Relaxed structures: Pmn21 AgCd2GaS4(110) on P63mc ZnO(0001)A

1 cell of AgCd2GaS4(110) on 8 of ZnO(0001)A, with [001] along [11-20]; the film is strained by +4.9% and −2.2% in the plane and −1.8% along its normal. The learned potential PET-MAD placed the film on the substrate, for up to three pairs of terminations. DFT then relaxed up to 6 Å on each side of the interface, with the rest of the substrate held and the rest of the film rigid, and the same atoms of each slab alone.

The interface (10 Ag, 20 Cd, 10 Ga, 72 O, 40 S and 72 Zn atoms), relaxed in r2SCAN+rVV10:
224
Lattice="6.4641 0 0 0 11.1961 0 0 0 61.44" pbc="T T F"
Zn 4.852 2.805 6.662
Zn 1.62 8.403 6.662
O 4.848 1.049 7.495
O 3.323 3.683 7.499
O 6.37 3.686 7.497
O 1.616 6.647 7.495
O 0.091 9.281 7.499
O 3.138 9.284 7.497
O 1.618 0.936 7.579
O 4.85 6.534 7.579
Zn 1.617 4.669 7.9
Zn 4.849 10.267 7.9
Zn 0.112 1.801 8.271
Zn 3.119 1.805 8.269
Zn 4.846 4.797 8.274
Zn 3.344 7.399 8.271
Zn 6.351 7.403 8.269
Zn 1.614 10.395 8.274
O 1.617 4.664 9.974
O 4.849 10.262 9.974
O 3.227 1.868 10.217
O 6.459 1.868 10.216
O 4.847 4.663 10.217
O 3.227 7.466 10.216
O 6.46 7.466 10.217
O 1.615 10.261 10.217
Zn 1.614 0.933 10.809
Zn 4.846 0.889 10.764
Zn 0.038 3.752 10.766
Zn 3.193 3.752 10.767
Zn 1.614 6.487 10.764
Zn 4.846 6.531 10.809
Zn 3.27 9.35 10.766
Zn 6.425 9.35 10.767
O 1.616 0.933 12.751
O 4.848 0.933 12.751
O 0 3.732 12.751
O 3.232 3.732 12.751
O 1.616 6.531 12.751
O 4.848 6.531 12.751
O 0 9.33 12.751
O 3.232 9.33 12.751
Zn 0 1.866 13.377
Zn 3.232 1.866 13.377
Zn 1.616 4.665 13.377
Zn 4.848 4.665 13.377
Zn 0 7.464 13.377
Zn 3.232 7.464 13.377
Zn 1.616 10.263 13.377
Zn 4.848 10.263 13.377
O 0 1.866 15.352
O 3.232 1.866 15.352
O 1.616 4.665 15.352
O 4.848 4.665 15.352
O 0 7.464 15.352
O 3.232 7.464 15.352
O 1.616 10.263 15.352
O 4.848 10.263 15.352
Zn 1.616 0.933 15.977
Zn 4.848 0.933 15.977
Zn 0 3.732 15.977
Zn 3.232 3.732 15.977
Zn 1.616 6.531 15.977
Zn 4.848 6.531 15.977
Zn 0 9.33 15.977
Zn 3.232 9.33 15.977
O 1.616 0.933 17.953
O 4.848 0.933 17.953
O 0 3.732 17.953
O 3.232 3.732 17.953
O 1.616 6.531 17.953
O 4.848 6.531 17.953
O 0 9.33 17.953
O 3.232 9.33 17.953
Zn 0 1.866 18.578
Zn 3.232 1.866 18.578
Zn 1.616 4.665 18.578
Zn 4.848 4.665 18.578
Zn 0 7.464 18.578
Zn 3.232 7.464 18.578
Zn 1.616 10.263 18.578
Zn 4.848 10.263 18.578
O 0 1.866 20.554
O 3.232 1.866 20.554
O 1.616 4.665 20.554
O 4.848 4.665 20.554
O 0 7.464 20.554
O 3.232 7.464 20.554
O 1.616 10.263 20.554
O 4.848 10.263 20.554
Zn 1.616 0.933 21.179
Zn 4.848 0.933 21.179
Zn 0 3.732 21.179
Zn 3.232 3.732 21.179
Zn 1.616 6.531 21.179
Zn 4.848 6.531 21.179
Zn 0 9.33 21.179
Zn 3.232 9.33 21.179
O 1.616 0.933 23.155
O 4.848 0.933 23.155
O 0 3.732 23.155
O 3.232 3.732 23.155
O 1.616 6.531 23.155
O 4.848 6.531 23.155
O 0 9.33 23.155
O 3.232 9.33 23.155
Zn 0 1.866 23.78
Zn 3.232 1.866 23.78
Zn 1.616 4.665 23.78
Zn 4.848 4.665 23.78
Zn 0 7.464 23.78
Zn 3.232 7.464 23.78
Zn 1.616 10.263 23.78
Zn 4.848 10.263 23.78
O 3.266 1.889 25.745
O 0.013 7.437 25.743
O 1.549 10.26 25.716
O 4.849 10.266 25.723
O 6.447 1.929 25.752
O 1.587 4.648 25.761
O 4.883 4.644 25.773
O 3.243 7.443 25.754
Zn 1.606 0.949 26.225
Zn 3.209 9.352 26.292
Zn 4.882 0.912 26.365
Zn 3.226 3.783 26.386
Zn 1.621 6.504 26.418
Zn 4.869 6.51 26.392
Zn 6.42 9.291 26.403
Zn 0.017 3.751 26.557
O 1.643 0.992 28.174
O 3.08 9.422 28.199
O 4.883 0.972 28.34
O 6.416 9.222 28.346
O 3.231 3.746 28.354
O 1.658 6.53 28.376
O 4.881 6.482 28.372
Zn 3.256 1.879 28.605
O 6.445 3.696 28.596
Zn 3.248 7.536 28.821
Zn 1.514 10.317 28.828
Zn 0.057 1.8 29.011
Zn 0.034 7.405 29.015
Zn 4.808 4.651 29.124
Cd 4.735 10.254 29.493
Cd 1.67 4.715 29.707
S 0.373 0.095 30.715
S 3.634 8.411 30.892
S 3.845 4.666 31.292
Ag 1.182 8.985 31.327
S 0.385 6.61 31.44
Ga 4.625 6.706 31.951
S 3.715 0.583 32.063
Ga 1.538 0.78 32.589
S 0.824 2.899 32.754
Cd 4.788 2.699 32.87
Cd 1.593 7.604 33.815
S 0.826 10.157 33.941
Ag 4.699 10.301 33.89
S 4.15 7.57 33.985
Ag 1.535 3.496 35.123
S 4.078 3.346 35.258
Cd 4.817 5.765 35.542
S 0.89 5.942 35.593
Cd 1.573 10.68 36.306
S 4.105 10.878 36.395
S 0.62 1.776 36.795
Ga 4.813 1.833 36.817
Ga 1.579 6.77 37.603
S 3.85 6.832 37.621
S 0.873 8.921 38.025
Cd 4.806 9.121 38.115
S 4.122 2.661 38.828
Cd 1.584 2.839 38.878
S 0.846 5.257 39.164
Ag 4.763 5.112 39.287
Ag 1.535 10.006 40.292
S 4.078 9.856 40.427
Cd 4.817 1.079 40.712
S 0.89 1.256 40.762
Cd 1.573 5.993 41.476
S 4.105 6.191 41.565
S 0.62 8.286 41.964
Ga 4.813 8.342 41.987
Ga 1.579 2.084 42.773
S 3.85 2.145 42.791
S 0.873 4.235 43.195
Cd 4.806 4.435 43.285
S 4.122 9.17 43.997
Cd 1.584 9.349 44.047
S 0.846 0.571 44.334
Ag 4.763 0.426 44.456
Ag 1.535 5.319 45.462
S 4.078 5.17 45.597
Cd 4.817 7.589 45.881
S 0.89 7.766 45.932
Cd 1.573 1.307 46.646
S 4.105 1.505 46.734
S 0.62 3.6 47.134
Ga 4.813 3.656 47.156
Ga 1.579 8.594 47.942
S 3.85 8.655 47.96
S 0.873 10.745 48.364
Cd 4.806 10.945 48.454
S 4.122 4.484 49.167
Cd 1.584 4.662 49.217
S 0.846 7.08 49.503
Ag 4.763 6.936 49.626
Ag 1.506 0.605 50.674
S 4.064 0.476 50.753
Cd 4.797 2.877 51.038
S 0.876 3.077 51.069
Cd 1.534 7.806 51.846
S 4.041 8.105 51.809
S 0.58 10.095 52.348
Ga 4.777 10.224 52.411
Cd 4.973 6.109 52.919
Ga 1.519 3.947 53.107
S 3.83 3.935 53.149
S 0.882 6.085 53.567
Cd 1.793 0.526 53.853
Ag 5.039 1.896 54.219
S 4.035 10.853 54.416
S 0.875 2.595 54.776

The strained slab of Pmn21 AgCd2GaS4(110) alone (10 Ag, 20 Cd, 10 Ga and 40 S atoms), relaxed in r2SCAN+rVV10:
80
Lattice="6.4641 0 0 0 11.1961 0 0 0 38.4" pbc="T T F"
S 4.104 7.837 6.803
S 0.799 10.774 7.165
Ag 1.806 8.536 7.352
Cd 5.019 9.908 7.731
S 4.112 4.348 8.009
S 0.595 6.501 8.428
Ga 4.748 6.486 8.472
Cd 1.736 4.324 8.65
Ga 1.54 0.21 9.169
S 3.808 0.336 9.24
Cd 4.762 2.627 9.734
S 0.806 2.33 9.766
S 4.102 7.355 10.511
Cd 1.557 7.557 10.543
S 0.826 9.958 10.827
Ag 4.73 9.816 10.908
Ag 1.53 3.5 11.944
S 4.073 3.35 12.078
Cd 4.812 5.769 12.363
S 0.885 5.947 12.413
Cd 1.568 10.684 13.127
S 4.1 10.882 13.216
S 0.615 1.78 13.615
Ga 4.808 1.837 13.638
Ga 1.574 6.774 14.424
S 3.845 6.836 14.442
S 0.868 8.925 14.846
Cd 4.801 9.125 14.936
S 4.117 2.665 15.648
Cd 1.579 2.843 15.698
S 0.841 5.261 15.985
Ag 4.758 5.116 16.107
Ag 1.53 10.01 17.113
S 4.073 9.86 17.248
Cd 4.812 1.083 17.532
S 0.885 1.26 17.583
Cd 1.568 5.997 18.297
S 4.1 6.195 18.385
S 0.615 8.29 18.785
Ga 4.808 8.346 18.807
Ga 1.574 2.088 19.593
S 3.845 2.149 19.611
S 0.868 4.239 20.015
Cd 4.801 4.439 20.105
S 4.117 9.174 20.818
Cd 1.579 9.353 20.868
S 0.841 0.575 21.154
Ag 4.758 0.43 21.277
Ag 1.53 5.323 22.283
S 4.073 5.174 22.418
Cd 4.812 7.593 22.702
S 0.885 7.77 22.752
Cd 1.568 1.311 23.466
S 4.1 1.509 23.555
S 0.615 3.604 23.954
Ga 4.808 3.66 23.977
Ga 1.574 8.598 24.763
S 3.845 8.659 24.781
S 0.868 10.749 25.185
Cd 4.801 10.949 25.275
S 4.117 4.488 25.987
Cd 1.579 4.666 26.037
S 0.841 7.084 26.324
Ag 4.758 6.94 26.446
Ag 1.501 0.609 27.494
S 4.059 0.48 27.573
Cd 4.792 2.881 27.858
S 0.871 3.081 27.89
S 4.036 8.109 28.629
Cd 1.529 7.81 28.667
S 0.574 10.099 29.169
Ga 4.772 10.228 29.231
Cd 4.968 6.113 29.74
Ga 1.514 3.951 29.928
S 3.825 3.939 29.97
S 0.877 6.089 30.388
Cd 1.788 0.53 30.674
Ag 5.034 1.9 31.039
S 4.03 10.857 31.236
S 0.87 2.599 31.597

The interface (10 Ag, 20 Cd, 10 Ga, 72 O, 40 S and 72 Zn atoms), relaxed in r2SCAN+rVV10:
224
Lattice="6.4641 0 0 0 11.1961 0 0 0 61.44" pbc="T T F"
O 1.612 0.902 6.643
O 6.432 3.749 6.649
O 3.259 3.75 6.646
O 4.845 6.5 6.643
O 0.027 9.348 6.646
O 3.2 9.347 6.649
Zn 0.236 2.005 7.225
Zn 2.99 2.005 7.221
Zn 1.613 4.393 7.215
Zn 4.846 4.667 7.152
Zn 3.468 7.602 7.225
Zn 6.222 7.603 7.221
Zn 4.845 9.991 7.215
Zn 1.614 10.265 7.152
O 3.242 1.861 9.16
O 6.452 1.861 9.164
O 1.615 4.678 9.157
O 4.847 4.666 9.201
O 0.01 7.459 9.16
O 3.22 7.459 9.164
O 1.615 10.264 9.201
O 4.848 10.276 9.157
Zn 1.615 0.912 9.8
Zn 4.846 0.931 9.803
Zn 3.249 3.742 9.798
Zn 6.445 3.743 9.799
Zn 1.614 6.529 9.803
Zn 4.847 6.51 9.8
Zn 0.017 9.341 9.798
Zn 3.213 9.341 9.799
O 1.616 0.933 11.77
O 4.848 0.933 11.77
O 0 3.732 11.77
O 3.232 3.732 11.77
O 1.616 6.531 11.77
O 4.848 6.531 11.77
O 0 9.33 11.77
O 3.232 9.33 11.77
Zn 0 1.866 12.395
Zn 3.232 1.866 12.395
Zn 1.616 4.665 12.395
Zn 4.848 4.665 12.395
Zn 0 7.464 12.395
Zn 3.232 7.464 12.395
Zn 1.616 10.263 12.395
Zn 4.848 10.263 12.395
O 0 1.866 14.371
O 3.232 1.866 14.371
O 1.616 4.665 14.371
O 4.848 4.665 14.371
O 0 7.464 14.371
O 3.232 7.464 14.371
O 1.616 10.263 14.371
O 4.848 10.263 14.371
Zn 1.616 0.933 14.996
Zn 4.848 0.933 14.996
Zn 0 3.732 14.996
Zn 3.232 3.732 14.996
Zn 1.616 6.531 14.996
Zn 4.848 6.531 14.996
Zn 0 9.33 14.996
Zn 3.232 9.33 14.996
O 1.616 0.933 16.972
O 4.848 0.933 16.972
O 0 3.732 16.972
O 3.232 3.732 16.972
O 1.616 6.531 16.972
O 4.848 6.531 16.972
O 0 9.33 16.972
O 3.232 9.33 16.972
Zn 0 1.866 17.597
Zn 3.232 1.866 17.597
Zn 1.616 4.665 17.597
Zn 4.848 4.665 17.597
Zn 0 7.464 17.597
Zn 3.232 7.464 17.597
Zn 1.616 10.263 17.597
Zn 4.848 10.263 17.597
O 0 1.866 19.573
O 3.232 1.866 19.573
O 1.616 4.665 19.573
O 4.848 4.665 19.573
O 0 7.464 19.573
O 3.232 7.464 19.573
O 1.616 10.263 19.573
O 4.848 10.263 19.573
Zn 1.616 0.933 20.198
Zn 4.848 0.933 20.198
Zn 0 3.732 20.198
Zn 3.232 3.732 20.198
Zn 1.616 6.531 20.198
Zn 4.848 6.531 20.198
Zn 0 9.33 20.198
Zn 3.232 9.33 20.198
O 1.616 0.933 22.173
O 4.848 0.933 22.173
O 0 3.732 22.173
O 3.232 3.732 22.173
O 1.616 6.531 22.173
O 4.848 6.531 22.173
O 0 9.33 22.173
O 3.232 9.33 22.173
Zn 0 1.866 22.799
Zn 3.232 1.866 22.799
Zn 1.616 4.665 22.799
Zn 4.848 4.665 22.799
Zn 0 7.464 22.799
Zn 3.232 7.464 22.799
Zn 1.616 10.263 22.799
Zn 4.848 10.263 22.799
O 0.004 1.846 24.738
O 3.283 1.9 24.745
O 4.829 10.216 24.737
O 1.619 10.259 24.733
O 1.614 4.71 24.81
O 4.844 4.654 24.786
O 0.026 7.428 24.766
O 3.205 7.482 24.806
Zn 1.655 0.928 25.294
Zn 4.864 0.87 25.358
Zn 0.018 3.697 25.358
Zn 3.206 3.74 25.401
Zn 4.844 6.56 25.368
Zn 0.001 9.318 25.369
Zn 3.213 9.367 25.496
Zn 1.616 6.574 25.568
O 1.752 1.067 27.205
O 4.862 0.815 27.294
O 6.454 3.586 27.34
O 4.848 6.456 27.337
O 0.057 9.3 27.274
O 3.201 3.742 27.448
O 3.133 9.496 27.434
O 1.626 6.582 27.614
Zn 4.889 4.617 27.715
Zn 0.034 1.657 27.939
Zn 3.359 1.827 27.851
Zn 1.524 10.406 28.003
Zn 1.55 4.658 28.075
Zn 3.335 7.634 28.079
Zn 6.34 7.566 28.147
Zn 5.008 10.2 28.285
O 0.278 0.128 29.23
O 4.791 8.388 29.217
S 0.864 3.939 30.204
S 3.852 1.228 30.361
Ag 4.851 3.506 30.455
Cd 1.344 1.344 30.659
S 0.917 7.582 31.079
Cd 4.814 7.924 31.276
S 3.845 5.538 31.567
Ga 1.556 5.504 31.715
Ga 4.623 0.527 32.432
S 0.396 0.442 32.76
Cd 1.385 9.302 32.885
S 3.911 9.605 32.917
Cd 4.708 4.502 33.73
S 0.798 4.7 33.706
S 3.954 2.08 34.001
Ag 1.431 2.298 34.187
Ag 4.669 8.53 35.145
S 0.748 8.679 35.28
S 4.024 6.083 35.615
Cd 1.487 6.261 35.564
Cd 4.707 1.346 36.328
S 0.775 1.148 36.417
Ga 1.483 10.193 36.839
S 3.754 10.249 36.817
S 0.52 5.194 37.643
Ga 4.713 5.255 37.625
S 4.007 3.104 38.047
Cd 1.476 2.904 38.137
S 0.792 9.365 38.85
Cd 4.718 9.187 38.9
S 3.98 6.769 39.186
Ag 1.433 6.913 39.309
Ag 4.669 2.02 40.315
S 0.748 2.17 40.45
Cd 1.487 10.947 40.734
S 4.024 10.77 40.784
Cd 4.707 6.032 41.498
S 0.775 5.834 41.587
Ga 1.483 3.683 42.009
S 3.754 3.74 41.987
S 0.52 9.88 42.813
Ga 4.713 9.942 42.795
S 4.007 7.791 43.217
Cd 1.476 7.591 43.307
S 0.792 2.855 44.019
Cd 4.718 2.677 44.069
S 3.98 0.259 44.356
Ag 1.433 0.404 44.478
Ag 4.669 6.706 45.484
S 0.748 6.856 45.619
Cd 1.487 4.437 45.903
S 4.024 4.26 45.954
Cd 4.707 10.719 46.668
S 0.775 10.521 46.756
Ga 1.483 8.37 47.178
S 3.754 8.426 47.156
S 0.52 3.371 47.982
Ga 4.713 3.432 47.965
S 4.007 1.281 48.386
Cd 1.476 1.081 48.476
Cd 4.718 7.364 49.239
S 0.792 7.542 49.189
S 3.98 4.946 49.525
Ag 1.433 5.09 49.648
Ag 4.64 0.225 50.696
S 0.734 0.354 50.775
S 4.01 8.949 51.091
Cd 1.467 9.149 51.06
S 0.711 3.921 51.831
Cd 4.668 4.219 51.868
Ga 1.447 1.802 52.433
S 3.713 1.931 52.37
Cd 1.643 5.916 52.941
Ga 4.652 8.079 53.13
S 0.5 8.091 53.171
S 4.016 5.941 53.59
Cd 4.927 0.304 53.876
Ag 1.709 10.13 54.241
S 0.705 1.173 54.438
S 4.009 9.431 54.799
